Relaxed structures from a DFT study of ZrF4 adsorbed on bare Cu(111)

They can include metastable forms and reference structures, such as a clean host or a free molecule. Learned potentials proposed many of the starting structures, and made any amorphous part.

A slab (64 Cu, 4 F and 1 Zr atoms), relaxed in r2SCAN+rVV10 with the first 32 atoms held:
69
Lattice="10.07 0 0 -5.035 8.7209 0 0 0 27" pbc="T T F"
Cu 0 1.454 5
Cu 2.518 1.454 5
Cu 5.035 1.454 5
Cu 7.553 1.454 5
Cu -1.259 3.634 5
Cu 1.259 3.634 5
Cu 3.776 3.634 5
Cu 6.294 3.634 5
Cu -2.518 5.814 5
Cu 0 5.814 5
Cu 2.518 5.814 5
Cu 5.035 5.814 5
Cu -3.776 7.994 5
Cu -1.259 7.994 5
Cu 1.259 7.994 5
Cu 3.776 7.994 5
Cu 1.259 0.727 7.056
Cu 3.776 0.727 7.056
Cu 6.294 0.727 7.056
Cu 8.811 0.727 7.056
Cu 0 2.907 7.056
Cu 2.518 2.907 7.056
Cu 5.035 2.907 7.056
Cu 7.553 2.907 7.056
Cu -1.259 5.087 7.056
Cu 1.259 5.087 7.056
Cu 3.776 5.087 7.056
Cu 6.294 5.087 7.056
Cu -2.518 7.267 7.056
Cu 0 7.267 7.056
Cu 2.518 7.267 7.056
Cu 5.035 7.267 7.056
Cu 2.474 0.022 9.079
Cu 4.998 0.037 9.081
Cu 7.523 0.024 9.082
Cu 10.033 0.021 9.101
Cu 1.221 2.202 9.092
Cu 3.75 2.193 9.123
Cu 6.247 2.194 9.122
Cu 8.775 2.201 9.092
Cu -0.038 4.396 9.123
Cu 2.481 4.379 9.094
Cu 4.999 4.382 9.095
Cu 7.516 4.38 9.094
Cu -1.288 6.546 9.097
Cu 1.212 6.548 9.096
Cu 3.739 6.563 9.095
Cu 6.258 6.563 9.096
Cu -0.047 1.478 11.13
Cu 2.453 1.472 11.122
Cu 7.524 1.473 11.125
Cu -1.314 3.651 11.117
Cu 1.219 3.651 11.117
Cu 3.729 3.668 11.118
Cu 6.249 3.667 11.119
Cu -2.579 5.839 11.121
Cu 2.484 5.841 11.119
Cu 4.988 5.843 11.129
Cu -3.819 8.02 11.129
Cu -1.313 8.023 11.065
Cu 1.22 8.021 11.065
Cu 3.727 8.019 11.13
Cu 4.989 1.468 11.22
Cu -0.047 5.844 11.217
F 4.995 1.272 13.363
F -0.064 6.078 13.355
Zr -0.052 8.035 13.774
F -1.625 8.041 14.821
F 1.525 8.023 14.814

A slab (64 Cu, 4 F and 1 Zr atoms), relaxed in r2SCAN+rVV10 with the first 32 atoms held:
69
Lattice="10.07 0 0 -5.035 8.7209 0 0 0 27" pbc="T T F"
Cu 0 1.454 5
Cu 2.518 1.454 5
Cu 5.035 1.454 5
Cu 7.553 1.454 5
Cu -1.259 3.634 5
Cu 1.259 3.634 5
Cu 3.776 3.634 5
Cu 6.294 3.634 5
Cu -2.518 5.814 5
Cu 0 5.814 5
Cu 2.518 5.814 5
Cu 5.035 5.814 5
Cu -3.776 7.994 5
Cu -1.259 7.994 5
Cu 1.259 7.994 5
Cu 3.776 7.994 5
Cu 1.259 0.727 7.056
Cu 3.776 0.727 7.056
Cu 6.294 0.727 7.056
Cu 8.811 0.727 7.056
Cu 0 2.907 7.056
Cu 2.518 2.907 7.056
Cu 5.035 2.907 7.056
Cu 7.553 2.907 7.056
Cu -1.259 5.087 7.056
Cu 1.259 5.087 7.056
Cu 3.776 5.087 7.056
Cu 6.294 5.087 7.056
Cu -2.518 7.267 7.056
Cu 0 7.267 7.056
Cu 2.518 7.267 7.056
Cu 5.035 7.267 7.056
Cu 2.481 0.021 9.095
Cu 4.997 0.025 9.103
Cu 7.515 0.02 9.095
Cu 10.034 0.021 9.096
Cu 1.221 2.202 9.095
Cu 3.739 2.202 9.101
Cu 6.257 2.202 9.1
Cu 8.775 2.203 9.095
Cu -0.037 4.383 9.093
Cu 2.485 4.379 9.102
Cu 4.997 4.381 9.102
Cu 7.512 4.381 9.103
Cu -1.295 6.562 9.092
Cu 1.221 6.562 9.093
Cu 3.739 6.562 9.095
Cu 6.258 6.562 9.095
Cu -0.047 1.479 11.127
Cu 2.464 1.478 11.116
Cu 4.988 1.485 11.145
Cu 7.51 1.478 11.116
Cu -1.3 3.66 11.121
Cu 1.206 3.659 11.119
Cu 6.243 3.658 11.148
Cu -2.563 5.848 11.12
Cu -0.048 5.842 11.121
Cu 2.469 5.848 11.119
Cu 4.987 5.848 11.116
Cu -3.825 8.022 11.13
Cu -1.311 8.017 11.121
Cu 1.216 8.017 11.121
Cu 3.731 8.022 11.127
Cu 3.731 3.659 11.152
F 4.997 1.022 13.729
F 3.36 3.865 13.726
F 6.643 3.872 13.714
Zr 5.004 2.919 14.057
F 5.015 2.925 15.948

A slab (64 Cu, 4 F and 1 Zr atoms), relaxed in rev-vdW-DF2 with the first 32 atoms held:
69
Lattice="10.204 0 0 -5.102 8.8369 0 0 0 27.3591" pbc="T T F"
Cu 0 1.473 5.066
Cu 2.551 1.473 5.066
Cu 5.102 1.473 5.066
Cu 7.653 1.473 5.066
Cu -1.276 3.682 5.066
Cu 1.276 3.682 5.066
Cu 3.826 3.682 5.066
Cu 6.378 3.682 5.066
Cu -2.551 5.891 5.066
Cu 0 5.891 5.066
Cu 2.551 5.891 5.066
Cu 5.102 5.891 5.066
Cu -3.826 8.1 5.066
Cu -1.276 8.1 5.066
Cu 1.276 8.1 5.066
Cu 3.826 8.1 5.066
Cu 1.276 0.737 7.15
Cu 3.826 0.737 7.15
Cu 6.378 0.737 7.15
Cu 8.928 0.737 7.15
Cu 0 2.946 7.15
Cu 2.551 2.946 7.15
Cu 5.102 2.946 7.15
Cu 7.653 2.946 7.15
Cu -1.276 5.155 7.15
Cu 1.276 5.155 7.15
Cu 3.826 5.155 7.15
Cu 6.378 5.155 7.15
Cu -2.551 7.364 7.15
Cu 0 7.364 7.15
Cu 2.552 7.364 7.15
Cu 5.102 7.364 7.15
Cu 2.517 0.02 9.214
Cu 5.069 0.02 9.214
Cu 7.62 0.019 9.213
Cu 10.169 0.019 9.213
Cu 1.242 2.228 9.214
Cu 3.793 2.228 9.216
Cu 6.344 2.228 9.214
Cu 8.894 2.231 9.22
Cu -0.034 4.438 9.216
Cu 2.518 4.439 9.214
Cu 5.068 4.438 9.214
Cu 7.619 4.438 9.216
Cu -1.309 6.648 9.216
Cu 1.239 6.646 9.22
Cu 3.793 6.648 9.214
Cu 6.347 6.645 9.219
Cu -0.039 1.494 11.27
Cu 2.511 1.497 11.276
Cu 5.06 1.497 11.278
Cu 7.608 1.494 11.271
Cu -1.317 3.713 11.286
Cu 1.237 3.704 11.267
Cu 3.786 3.704 11.276
Cu 6.333 3.704 11.267
Cu -2.587 5.912 11.288
Cu -0.047 5.911 11.286
Cu 2.513 5.914 11.27
Cu 5.058 5.913 11.27
Cu -3.868 8.128 11.27
Cu -1.317 8.128 11.267
Cu 1.235 8.128 11.271
Cu 3.785 8.124 11.272
F -1.319 3.296 14.05
F 0.314 6.121 14.049
F -2.946 6.121 14.06
Zr -1.315 5.178 14.452
F -1.308 5.175 16.351

A slab (64 Cu, 4 F and 1 Zr atoms), relaxed in vdW-DF2 with the first 32 atoms held:
69
Lattice="10.6168 0 0 -5.3084 9.1944 0 0 0 28.4661" pbc="T T F"
Cu 0 1.533 5.271
Cu 2.655 1.533 5.271
Cu 5.308 1.533 5.271
Cu 7.963 1.533 5.271
Cu -1.327 3.831 5.271
Cu 1.327 3.831 5.271
Cu 3.981 3.831 5.271
Cu 6.636 3.831 5.271
Cu -2.655 6.13 5.271
Cu 0 6.13 5.271
Cu 2.655 6.13 5.271
Cu 5.308 6.13 5.271
Cu -3.981 8.428 5.271
Cu -1.327 8.428 5.271
Cu 1.327 8.428 5.271
Cu 3.981 8.428 5.271
Cu 1.327 0.766 7.439
Cu 3.981 0.766 7.439
Cu 6.636 0.766 7.439
Cu 9.289 0.766 7.439
Cu 0 3.065 7.439
Cu 2.655 3.065 7.439
Cu 5.308 3.065 7.439
Cu 7.963 3.065 7.439
Cu -1.327 5.363 7.439
Cu 1.327 5.363 7.439
Cu 3.981 5.363 7.439
Cu 6.636 5.363 7.439
Cu -2.655 7.662 7.439
Cu 0 7.662 7.439
Cu 2.655 7.662 7.439
Cu 5.308 7.662 7.439
Cu 2.631 0.013 9.587
Cu 5.286 0.013 9.587
Cu 7.94 0.013 9.587
Cu 10.593 0.013 9.587
Cu 1.304 2.311 9.587
Cu 3.959 2.312 9.588
Cu 6.613 2.311 9.587
Cu 9.267 2.312 9.591
Cu -0.022 4.61 9.585
Cu 2.632 4.611 9.588
Cu 5.285 4.611 9.587
Cu 7.939 4.61 9.586
Cu -1.35 6.91 9.585
Cu 1.304 6.909 9.591
Cu 3.958 6.91 9.588
Cu 6.614 6.908 9.59
Cu -0.022 1.545 11.739
Cu 2.632 1.546 11.743
Cu 5.286 1.546 11.744
Cu 7.938 1.545 11.74
Cu -1.35 3.85 11.742
Cu 1.306 3.843 11.735
Cu 3.959 3.843 11.743
Cu 6.611 3.843 11.736
Cu -2.672 6.14 11.743
Cu -0.028 6.14 11.742
Cu 2.633 6.142 11.739
Cu 5.284 6.142 11.739
Cu -4.004 8.443 11.739
Cu -1.35 8.444 11.736
Cu 1.304 8.444 11.74
Cu 3.958 8.441 11.741
F -1.346 3.51 14.86
F -2.956 6.31 14.861
F 0.273 6.304 14.861
Zr -1.343 5.375 15.403
F -1.343 5.374 17.333

The free adsorbate (4 F and 1 Zr atoms), relaxed in rev-vdW-DF2:
5
pbc="F F F"
Zr 0 0 0
F -1.831 -0.48 0.23
F 0.682 0.704 1.635
F 0.144 1.318 -1.369
F 1.004 -1.543 -0.495

The free adsorbate (4 F and 1 Zr atoms), relaxed in vdW-DF2:
5
pbc="F F F"
Zr 0 0 0
F -1.857 -0.487 0.233
F 0.692 0.714 1.658
F 0.146 1.338 -1.389
F 1.018 -1.565 -0.503
